Relaxed point defects in ZrTi2N3 (P3112)

Each is one defect in a periodic cell, named by the atoms that it adds and removes. Nearby atoms may have rearranged, and its site needn't be the most stable one. Unless it was free, the lattice is the bulk crystal's, which may come from another functional.

One interstitial H atom (HN27Ti18Zr9), relaxed in r2SCAN with the lattice free:
55
Lattice="-2.6819 -4.6438 7.5785 -5.3571 -0.0001 -7.5761 2.678 -4.6372 -7.5758" pbc="T T T"
Zr -1.776 -5.143 -12.623
N -3.637 -5.177 -11.357
Zr -2.674 -3.58 -10.096
N -4.458 -6.695 -8.838
N -1.706 -5.18 -8.842
N -4.523 -3.556 -8.839
Ti -3.533 -8.212 -7.576
Ti -0.899 -6.681 -7.556
Zr -3.571 -5.146 -7.566
Zr 1.778 -5.143 -7.59
Ti -0.856 -3.567 -7.563
Ti -3.566 -2.046 -7.572
N -5.363 -8.162 -6.31
N -2.673 -6.761 -6.311
N -5.361 -5.133 -6.317
N 0.01 -5.129 -6.312
N -2.671 -3.51 -6.312
N -5.357 -2.108 -6.313
Ti -4.453 -6.665 -5.066
Ti -4.494 -3.588 -5.053
Ti 0.848 -3.572 -5.05
Ti -1.787 -2.053 -5.05
Ti -1.83 -8.204 -5.035
Ti 0.894 -6.681 -5.041
Zr -1.777 -5.147 -5.047
N -3.514 -8.209 -3.775
N -6.26 -6.697 -3.778
N -0.897 -6.697 -3.776
N -3.638 -5.186 -3.775
N -6.193 -3.562 -3.776
N -0.827 -3.553 -3.779
N -3.575 -2.044 -3.777
Zr -0.008 -8.239 -2.513
Ti -2.681 -6.73 -2.525
Ti -5.354 -5.143 -2.514
Ti -0.001 -5.146 -2.524
Zr -2.679 -3.592 -2.527
Ti -5.351 -2.099 -2.522
Ti -0.018 -2.058 -2.506
Ti -2.635 -0.508 -2.502
H -0.907 -0.577 -1.949
N -4.454 -6.692 -1.256
N -1.714 -5.178 -1.254
N -4.514 -3.56 -1.254
N -1.88 -8.106 -1.213
N -6.964 -5.166 -1.204
N -1.84 -2.167 -1.166
Ti -0.883 -6.682 0.012
Zr -3.577 -5.147 0.007
Ti -0.836 -3.579 0.015
N -2.679 -6.752 1.272
N -5.356 -5.133 1.268
N -2.678 -3.518 1.274
Zr -1.77 -5.147 2.534
N -3.658 -5.159 3.641
